Relaxed structures: P4/mmm NbIr(100) on P42/n Ag4SiO4(101)

6 cells of NbIr(100) on 1 of Ag4SiO4(101), with [001] along [010]; the film is strained by +2.2% and −4.1% in the plane and +0.4% along its normal. The learned potential PET-MAD placed the film on the substrate, for up to three pairs of terminations. DFT then relaxed up to 6 Å on each side of the interface, with the rest of the substrate held and the rest of the film rigid, and the same atoms of each slab alone.

The interface (48 Ag, 30 Ir, 30 Nb, 48 O and 12 Si atoms), relaxed in r2SCAN+rVV10:
168
Lattice="7.3961 0 0 0 8.7504 0 0 0 50.4" pbc="T T F"
Ag 6.712 8.604 6.681
O 0.667 3.166 6.832
Ag 1.577 1.387 7.016
O 2.452 8.267 7.176
O 4.871 0.406 7.692
Ag 1.083 6.804 7.665
Ag 4.123 2.648 7.847
O 7.098 5.382 8.088
Si 0.122 3.794 8.214
O 4.222 6.611 8.337
Si 3.706 8.124 8.251
O 6.191 2.985 8.743
Ag 2.97 5.006 8.891
Ag 6.347 0.577 9.309
O 1.305 3.734 9.388
O 3.192 8.706 9.712
Ag 2.32 1.918 9.797
Ag 6.059 6.109 9.858
Ag 5.09 3.403 10.519
O 0.46 0.684 10.798
Ag 1.295 7.472 10.91
O 2.426 5.729 11.247
Ag 4.45 0.204 11.428
Ag 0.807 4.42 11.722
O 4.973 6.487 11.703
O 6.903 2.802 12.149
Si 0 1.245 12.261
Si 3.698 5.62 12.261
O 4.191 4.064 12.373
O 6.14 0.334 12.781
Ag 2.895 2.44 12.786
Ag 6.593 6.607 13.116
O 1.256 1.167 13.308
Ag 2.408 8.172 13.643
O 3.205 6.187 13.716
Ag 6.106 3.588 13.973
Ag 4.989 0.779 14.501
Ag 1.29 4.945 14.832
O 0.493 6.93 14.759
O 2.442 3.2 15.167
Ag 4.501 6.51 15.359
Ag 0.803 1.926 15.689
O 4.954 4.033 15.694
O 6.903 0.303 16.102
Si 3.698 3.121 16.214
Si 0 7.497 16.214
O 4.191 1.565 16.326
O 6.14 6.585 16.733
Ag 2.895 8.692 16.738
Ag 6.593 4.108 17.068
O 1.256 7.418 17.26
Ag 2.408 5.673 17.596
O 3.205 3.688 17.668
Ag 6.106 1.089 17.926
Ag 4.989 7.03 18.454
O 0.493 4.431 18.712
Ag 1.29 2.446 18.784
O 2.442 0.701 19.12
Ag 4.501 4.011 19.311
O 4.954 1.534 19.646
Ag 0.803 8.178 19.642
O 6.903 6.555 20.054
Si 3.698 0.623 20.166
Si 0 4.998 20.166
O 4.191 7.816 20.278
O 6.14 4.086 20.686
Ag 2.895 6.193 20.691
Ag 6.593 1.609 21.021
O 1.256 4.919 21.212
Ag 2.408 3.174 21.548
O 3.205 1.189 21.62
Ag 6.106 7.341 21.878
Ag 4.989 4.531 22.406
O 0.493 1.933 22.664
Ag 1.29 8.698 22.736
O 2.442 6.953 23.072
Ag 4.501 1.512 23.264
Ag 0.803 5.679 23.594
O 4.954 7.786 23.599
O 6.903 4.056 24.006
Si 0 2.499 24.118
Si 3.698 6.874 24.118
O 4.191 5.317 24.23
O 6.146 1.587 24.656
Ag 2.859 3.78 24.896
Ag 6.858 7.99 25.005
O 1.204 2.416 25.238
Ag 2.113 0.509 25.459
O 3.245 7.464 25.569
Ag 6.355 5.299 25.789
Ag 4.676 1.789 26.27
Ag 1.438 6.499 26.502
O 5.902 8.619 27.087
Ag 7.393 2.965 27.186
Ag 4.434 6.801 27.37
O 2.885 4.114 27.514
O 2.88 1.443 27.636
Ag 5.139 4.287 27.936
Si 2.825 2.814 28.453
Ag 0.038 5.439 28.46
Si 6.12 0.015 28.643
Ag 2.255 8.35 28.72
O 7.171 1.177 29.04
Ag 2.725 5.791 29.271
O 1.498 2.93 29.426
O 4.696 0.209 29.491
O 4.122 2.862 29.545
O 6.519 7.38 29.465
Nb 0.754 1.493 30.782
Nb 0.629 7.133 30.827
Nb 4.701 7.332 30.907
Nb 0.905 4.237 30.966
Nb 4.609 4.346 31.018
Nb 4.496 1.469 31.102
Ir 2.727 5.781 32.242
Ir 2.457 8.707 32.219
Ir 6.452 2.83 32.376
Ir 6.465 5.756 32.394
Ir 6.523 8.721 32.439
Ir 2.689 2.856 32.451
Nb 4.562 4.309 33.83
Nb 4.542 7.26 33.752
Nb 0.889 1.446 33.948
Nb 4.564 1.367 33.91
Nb 0.881 4.335 33.915
Nb 0.903 7.189 33.928
Ir 2.73 2.87 35.316
Ir 6.411 2.866 35.283
Ir 2.752 5.78 35.262
Ir 6.393 5.792 35.274
Ir 2.73 8.682 35.265
Ir 6.422 8.682 35.291
Nb 0.874 1.405 36.714
Nb 4.572 1.405 36.714
Nb 0.874 4.322 36.714
Nb 4.572 4.322 36.714
Nb 0.874 7.238 36.714
Nb 4.572 7.238 36.714
Ir 2.723 2.863 38.147
Ir 6.421 2.863 38.147
Ir 2.723 5.78 38.147
Ir 6.421 5.78 38.147
Ir 2.723 8.697 38.147
Ir 6.421 8.697 38.147
Nb 0.873 1.403 39.57
Nb 4.571 1.403 39.57
Nb 0.873 4.32 39.57
Nb 4.571 4.32 39.57
Nb 0.873 7.237 39.57
Nb 4.571 7.237 39.57
Ir 2.722 2.861 41.017
Ir 6.42 2.861 41.017
Ir 2.722 5.778 41.017
Ir 6.42 5.778 41.017
Ir 2.722 8.695 41.017
Ir 6.42 8.695 41.017
Nb 0.868 1.399 42.593
Nb 4.566 1.399 42.593
Nb 0.868 4.316 42.593
Nb 4.566 4.316 42.593
Nb 0.868 7.233 42.593
Nb 4.566 7.233 42.593
Ir 2.715 2.858 43.758
Ir 6.413 2.858 43.758
Ir 2.715 5.775 43.758
Ir 6.413 5.775 43.758
Ir 2.715 8.692 43.758
Ir 6.413 8.692 43.758

The strained slab of P4/mmm NbIr(100) alone (30 Ir and 30 Nb atoms), relaxed in r2SCAN+rVV10:
60
Lattice="7.3961 0 0 0 8.7504 0 0 0 25.92" pbc="T T F"
Nb 0.938 1.336 6.582
Nb 4.636 7.297 6.582
Nb 4.636 1.222 6.698
Nb 0.938 7.411 6.699
Nb 0.938 4.082 6.792
Nb 4.636 4.551 6.792
Ir 2.866 2.838 7.949
Ir 6.405 2.839 7.949
Ir 2.708 5.794 7.949
Ir 6.564 5.794 7.949
Ir 2.787 8.692 7.987
Ir 6.484 8.692 7.987
Nb 0.938 1.419 9.417
Nb 4.636 7.213 9.417
Nb 4.636 1.367 9.549
Nb 0.938 4.29 9.474
Nb 4.636 4.343 9.474
Nb 0.938 7.266 9.549
Ir 2.779 2.86 10.88
Ir 6.493 2.86 10.88
Ir 2.795 5.772 10.88
Ir 6.477 5.772 10.88
Ir 2.787 8.691 10.884
Ir 6.485 8.691 10.884
Nb 0.938 1.399 12.321
Nb 4.636 1.399 12.321
Nb 0.938 4.316 12.321
Nb 4.636 4.316 12.321
Nb 0.938 7.233 12.321
Nb 4.636 7.233 12.321
Ir 2.787 2.857 13.754
Ir 6.485 2.857 13.754
Ir 2.787 5.774 13.754
Ir 6.485 5.774 13.754
Ir 2.787 8.691 13.754
Ir 6.485 8.691 13.754
Nb 0.937 1.397 15.177
Nb 4.635 1.397 15.177
Nb 0.937 4.314 15.177
Nb 4.635 4.314 15.177
Nb 0.937 7.231 15.177
Nb 4.635 7.231 15.177
Ir 2.786 2.855 16.624
Ir 6.484 2.855 16.624
Ir 2.786 5.772 16.624
Ir 6.484 5.772 16.624
Ir 2.786 8.689 16.624
Ir 6.484 8.689 16.624
Nb 0.932 1.393 18.2
Nb 4.63 1.393 18.2
Nb 0.932 4.31 18.2
Nb 4.63 4.31 18.2
Nb 0.932 7.227 18.2
Nb 4.63 7.227 18.2
Ir 2.779 2.853 19.364
Ir 6.477 2.853 19.364
Ir 2.779 5.769 19.364
Ir 6.477 5.769 19.364
Ir 2.779 8.686 19.364
Ir 6.477 8.686 19.364

The interface (48 Ag, 30 Ir, 30 Nb, 48 O and 12 Si atoms), relaxed in r2SCAN+rVV10:
168
Lattice="7.3961 0 0 0 8.7504 0 0 0 50.4" pbc="T T F"
O 0.759 3.264 6.807
Ag 1.616 1.443 6.991
Ag 5.052 5.008 7.041
O 2.464 8.317 7.161
O 4.976 0.315 7.662
Ag 0.98 6.978 7.742
Ag 4.138 2.467 7.753
O 7.091 5.389 8.068
Si 0.152 3.791 8.193
Si 3.741 8.165 8.195
O 4.182 6.602 8.33
O 6.176 2.993 8.626
Ag 2.92 4.978 8.895
Ag 6.529 0.443 9.074
O 1.25 3.72 9.421
O 3.211 8.69 9.68
Ag 2.342 1.916 9.79
Ag 6.147 6.161 9.895
Ag 5.088 3.384 10.436
O 0.452 0.692 10.723
Ag 1.316 7.492 10.834
O 2.425 5.73 11.182
Ag 4.534 0.236 11.298
Ag 0.804 4.439 11.722
O 4.966 6.502 11.657
O 6.903 2.802 12.082
Si 0 1.245 12.194
Si 3.698 5.62 12.194
O 4.191 4.064 12.306
O 6.14 0.334 12.714
Ag 2.895 2.44 12.719
Ag 6.593 6.607 13.049
O 1.256 1.167 13.241
O 3.205 6.187 13.649
Ag 2.408 8.172 13.577
Ag 6.106 3.588 13.907
Ag 4.989 0.779 14.435
O 0.493 6.93 14.693
Ag 1.29 4.945 14.765
O 2.442 3.2 15.1
Ag 4.501 6.51 15.292
Ag 0.803 1.926 15.622
O 4.954 4.033 15.627
O 6.903 0.303 16.035
Si 3.698 3.121 16.147
Si 0 7.497 16.147
O 4.191 1.565 16.259
O 6.14 6.585 16.667
Ag 2.895 8.692 16.672
Ag 6.593 4.108 17.002
O 1.256 7.418 17.193
Ag 2.408 5.673 17.529
O 3.205 3.688 17.601
Ag 6.106 1.089 17.859
Ag 4.989 7.03 18.387
O 0.493 4.431 18.645
Ag 1.29 2.446 18.717
O 2.442 0.701 19.053
Ag 4.501 4.011 19.245
O 4.954 1.534 19.579
Ag 0.803 8.178 19.575
O 6.903 6.555 19.987
Si 3.698 0.623 20.099
Si 0 4.998 20.099
O 4.191 7.816 20.211
O 6.14 4.086 20.619
Ag 2.895 6.193 20.624
Ag 6.593 1.609 20.954
O 1.256 4.919 21.146
Ag 2.408 3.174 21.481
O 3.205 1.189 21.554
Ag 6.106 7.341 21.812
Ag 4.989 4.531 22.34
O 0.493 1.933 22.597
Ag 1.29 8.698 22.67
O 2.442 6.953 23.005
Ag 4.501 1.512 23.197
Ag 0.803 5.679 23.527
O 4.954 7.786 23.532
O 6.903 4.056 23.94
Si 0 2.499 24.052
Si 3.698 6.874 24.052
O 4.191 5.317 24.164
Ag 2.859 3.665 24.3
O 6.137 1.603 24.601
Ag 6.831 8.131 25.02
O 1.294 2.382 25.066
Ag 2.318 0.561 25.302
Ag 6.088 5.534 25.522
O 3.245 7.422 25.536
Ag 4.794 2.598 26.054
Ag 1.12 4.563 26.32
O 3.25 3.839 27.029
Ag 1.238 7.194 27.05
Ag 4.839 7.297 27.334
O 6.768 0.174 27.351
O 6.693 2.905 27.431
Ag 3.186 0.798 27.916
Ag 6.528 5.003 28.117
Si 6.774 1.524 28.216
Si 3.17 3.951 28.606
O 1.73 4.57 29.148
O 0.724 1.516 29.206
Ag 6.933 7.36 29.233
O 5.474 1.438 29.291
O 4.533 4.567 29.332
Ag 2.922 7.309 29.309
O 3.126 2.548 29.457
Nb 1.339 2.915 30.732
Nb 4.941 0.068 30.835
Nb 1.218 0.279 30.818
Nb 4.856 2.835 30.798
Nb 1.249 5.623 30.855
Nb 4.902 5.89 30.921
Ir 6.94 7.348 32.143
Ir 6.762 4.373 32.154
Ir 2.927 7.279 32.212
Ir 3.082 1.422 32.31
Ir 6.798 1.532 32.26
Ir 3.078 4.383 32.329
Nb 1.227 2.941 33.744
Nb 4.943 5.89 33.714
Nb 4.944 8.723 33.688
Nb 1.217 0.055 33.835
Nb 4.929 2.928 33.765
Nb 1.203 5.803 33.822
Ir 6.759 4.384 35.146
Ir 3.083 7.304 35.142
Ir 6.767 7.313 35.142
Ir 3.095 1.467 35.16
Ir 6.759 1.481 35.162
Ir 3.091 4.398 35.17
Nb 1.228 0.013 36.587
Nb 4.926 0.013 36.587
Nb 1.228 2.93 36.587
Nb 4.926 2.93 36.587
Nb 1.228 5.847 36.587
Nb 4.926 5.847 36.587
Ir 3.077 1.472 38.02
Ir 6.775 1.472 38.02
Ir 3.077 4.388 38.02
Ir 6.775 4.388 38.02
Ir 3.077 7.305 38.02
Ir 6.775 7.305 38.02
Nb 1.227 0.012 39.443
Nb 4.925 0.012 39.443
Nb 1.227 2.928 39.443
Nb 4.925 2.928 39.443
Nb 1.227 5.845 39.443
Nb 4.925 5.845 39.443
Ir 3.076 1.469 40.89
Ir 6.774 1.469 40.89
Ir 3.076 4.386 40.89
Ir 6.774 4.386 40.89
Ir 3.076 7.303 40.89
Ir 6.774 7.303 40.89
Nb 1.222 0.008 42.466
Nb 4.92 0.008 42.466
Nb 1.222 2.925 42.466
Nb 4.92 2.925 42.466
Nb 1.222 5.841 42.466
Nb 4.92 5.841 42.466
Ir 3.069 1.467 43.63
Ir 6.767 1.467 43.63
Ir 3.069 4.384 43.63
Ir 6.767 4.384 43.63
Ir 3.069 7.301 43.63
Ir 6.767 7.301 43.63
